Relaxed crystal structures

Y4Ge3Si (Pmm2), relaxed in r2SCAN:
{"group": "Pmm2", "cell": {"a": 4.293, "b": 3.918, "c": 10.682}, "sites": [["Y", "1a", 0, 0, 0.138], ["Y", "1b", 0, 0.5, 0.8577], ["Y", "1c", 0.5, 0, 0.6347], ["Y", "1d", 0.5, 0.5, 0.3584], ["Si", "1a", 0, 0, 0.4167], ["Ge", "1b", 0, 0.5, 0.5769], ["Ge", "1c", 0.5, 0, 0.9124], ["Ge", "1d", 0.5, 0.5, 0.0807]]}

Zr4Ge3Si (Pmm2), relaxed in r2SCAN:
{"group": "Pmm2", "cell": {"a": 3.817, "b": 3.831, "c": 10.096}, "sites": [["Zr", "1a", 0, 0, 0.142], ["Zr", "1b", 0, 0.5, 0.8505], ["Zr", "1c", 0.5, 0, 0.6365], ["Zr", "1d", 0.5, 0.5, 0.3532], ["Si", "1a", 0, 0, 0.4111], ["Ge", "1b", 0, 0.5, 0.5772], ["Ge", "1c", 0.5, 0, 0.9079], ["Ge", "1d", 0.5, 0.5, 0.082]]}

Y12RuGe8Si3 (Amm2), relaxed in r2SCAN:
{"group": "Amm2", "cell": {"a": 7.895, "b": 12.843, "c": 10.683}, "sites": [["Ru", "2a", 0, 0, 0.4254], ["Si", "2b", 0.5, 0, 0.4363], ["Si", "4c", 0.25, 0, 0.572], ["Ge", "4d", 0, 0.3332, 0.4141], ["Ge", "4e", 0.5, 0.3309, 0.4155], ["Ge", "8f", 0.2508, 0.3324, 0.5806], ["Y", "2a", 0, 0, 0.1461], ["Y", "2b", 0.5, 0, 0.1402], ["Y", "4d", 0, 0.1633, 0.6342], ["Y", "4e", 0.5, 0.1639, 0.6391], ["Y", "4c", 0.25, 0, 0.8597], ["Y", "8f", 0.2452, 0.1613, 0.3615]]}

Y3Ge2Si (Cmcm), relaxed in r2SCAN:
{"group": "Cmcm", "cell": {"a": 12.87, "b": 10.666, "c": 3.913}, "sites": [["Y", "4c", 0, 0.1412, 0.25], ["Y", "8g", 0.335, 0.138, 0.25], ["Si", "4c", 0, 0.4238, 0.25], ["Ge", "8g", 0.3333, 0.4158, 0.25]]}

La3Ge2Si (Cmcm), relaxed in r2SCAN:
{"group": "Cmcm", "cell": {"a": 13.723, "b": 11.415, "c": 4.084}, "sites": [["La", "4c", 0, 0.1426, 0.25], ["La", "8g", 0.3352, 0.1405, 0.25], ["Si", "4c", 0, 0.4344, 0.25], ["Ge", "8g", 0.3331, 0.4258, 0.25]]}

SrLa2Ge2Si (Cmcm), relaxed in r2SCAN:
{"group": "Cmcm", "cell": {"a": 13.968, "b": 11.389, "c": 4.092}, "sites": [["Sr", "4c", 0, 0.1386, 0.25], ["La", "8g", 0.3374, 0.1399, 0.25], ["Si", "4c", 0, 0.4361, 0.25], ["Ge", "8g", 0.3272, 0.4261, 0.25]]}

La12AlGe8Si3 (Amm2), relaxed in r2SCAN:
{"group": "Amm2", "cell": {"a": 8.215, "b": 13.731, "c": 11.465}, "sites": [["Al", "2a", 0, 0, 0.4322], ["Si", "2b", 0.5, 0, 0.4375], ["Si", "4c", 0.253, 0, 0.5672], ["Ge", "4d", 0, 0.3323, 0.4253], ["Ge", "4e", 0.5, 0.334, 0.4275], ["Ge", "8f", 0.2507, 0.333, 0.5737], ["La", "2a", 0, 0, 0.1387], ["La", "2b", 0.5, 0, 0.1438], ["La", "4d", 0, 0.166, 0.641], ["La", "4e", 0.5, 0.1649, 0.6427], ["La", "4c", 0.2496, 0, 0.8578], ["La", "8f", 0.2534, 0.1664, 0.3588]]}

Pr12AlGe8Si3 (Amm2), relaxed in r2SCAN:
{"group": "Amm2", "cell": {"a": 8.135, "b": 13.511, "c": 11.245}, "sites": [["Al", "2a", 0, 0, 0.4304], ["Si", "2b", 0.5, 0, 0.435], ["Si", "4c", 0.2521, 0, 0.5701], ["Ge", "4d", 0, 0.3323, 0.4225], ["Ge", "4e", 0.5, 0.3338, 0.4243], ["Ge", "8f", 0.2506, 0.3331, 0.5763], ["Pr", "2a", 0, 0, 0.1377], ["Pr", "2b", 0.5, 0, 0.1432], ["Pr", "4d", 0, 0.1663, 0.6399], ["Pr", "4e", 0.5, 0.1652, 0.6416], ["Pr", "4c", 0.2502, 0, 0.8591], ["Pr", "8f", 0.2533, 0.1664, 0.36]]}

Ce3Ge2Si (Cmcm), relaxed in r2SCAN:
{"group": "Cmcm", "cell": {"a": 13.247, "b": 11.297, "c": 4.062}, "sites": [["Ce", "4c", 0, 0.1429, 0.25], ["Ce", "8g", 0.3355, 0.1404, 0.25], ["Si", "4c", 0, 0.4351, 0.25], ["Ge", "8g", 0.333, 0.4252, 0.25]]}

La3Ge2Si (Cmcm), relaxed in r2SCAN:
{"group": "Cmcm", "cell": {"a": 13.78, "b": 13.749, "c": 6.729}, "sites": [["La", "4c", 0, 0.0465, 0.25], ["La", "8g", 0.3334, 0.0493, 0.25], ["La", "4c", 0, 0.7698, 0.25], ["La", "8g", 0.3363, 0.7765, 0.25], ["Si", "8f", 0, 0.4106, 0.0632], ["Ge", "16h", 0.334, 0.3996, 0.0572]]}

La3Ge2Si (Pnma), relaxed in r2SCAN:
{"group": "Pnma", "cell": {"a": 8.48, "b": 12.332, "c": 6.111}, "sites": [["La", "4c", 0.1787, 0.25, 0.1114], ["La", "8d", 0.1812, 0.584, 0.1181], ["Si", "4c", 0.0331, 0.25, 0.619], ["Ge", "8d", 0.035, 0.5861, 0.6263]]}
